Relaxed structures: SnAt2

In SnAt2, every Sn atom was replaced by Zn, Ge, Cd or Pb. Each began in the structure of SnAt2, and the atoms and the lattice relaxed within its symmetry.

SnAt2 (P63mc), relaxed in rev-vdW-DF2 (VASP):
{"group": "P6_3mc", "cell": {"a": 4.55, "c": 14.432}, "sites": [["At", "2a", 0, 0, 0.1364], ["At", "2b", "1/3", "2/3", 0.3642], ["Sn", "2b", "1/3", "2/3", 0.0003]]}

ZnAt2 (P63mc), relaxed in rev-vdW-DF2 (VASP):
{"group": "P6_3mc", "cell": {"a": 4.182, "c": 13.84}, "sites": [["At", "2a", 0, 0, 0.1233], ["At", "2b", "1/3", "2/3", 0.3774], ["Zn", "2b", "1/3", "2/3", 0.0002]]}

GeAt2 (P63mc), relaxed in rev-vdW-DF2 (VASP):
{"group": "P6_3mc", "cell": {"a": 4.328, "c": 14.08}, "sites": [["At", "2a", 0, 0, 0.1305], ["At", "2b", "1/3", "2/3", 0.3702], ["Ge", "2b", "1/3", "2/3", 0.0002]]}

CdAt2 (P63mc), relaxed in rev-vdW-DF2 (VASP):
{"group": "P6_3mc", "cell": {"a": 4.376, "c": 14.074}, "sites": [["At", "2a", 0, 0, 0.1283], ["At", "2b", "1/3", "2/3", 0.3723], ["Cd", "2b", "1/3", "2/3", 0.0003]]}

PbAt2 (P63mc), relaxed in rev-vdW-DF2 (VASP):
{"group": "P6_3mc", "cell": {"a": 4.62, "c": 14.498}, "sites": [["At", "2a", 0, 0, 0.1375], ["At", "2b", "1/3", "2/3", 0.3632], ["Pb", "2b", "1/3", "2/3", 0.0002]]}

GeAt2 (P63mc), held on the lattice of SnAt2, relaxed in r2SCAN+rVV10 (VASP):
{"group": "P6_3mc", "cell": {"a": 4.536, "c": 14.483}, "sites": [["At", "2a", 0, 0, 0.1205], ["At", "2b", "1/3", "2/3", 0.3801], ["Ge", "2b", "1/3", "2/3", 0.0003]]}

GeAt2 (P63mc), held on the lattice of SnAt2, relaxed in rev-vdW-DF2 (VASP):
{"group": "P6_3mc", "cell": {"a": 4.548, "c": 14.423}, "sites": [["At", "2a", 0, 0, 0.1221], ["At", "2b", "1/3", "2/3", 0.3785], ["Ge", "2b", "1/3", "2/3", 0.0003]]}
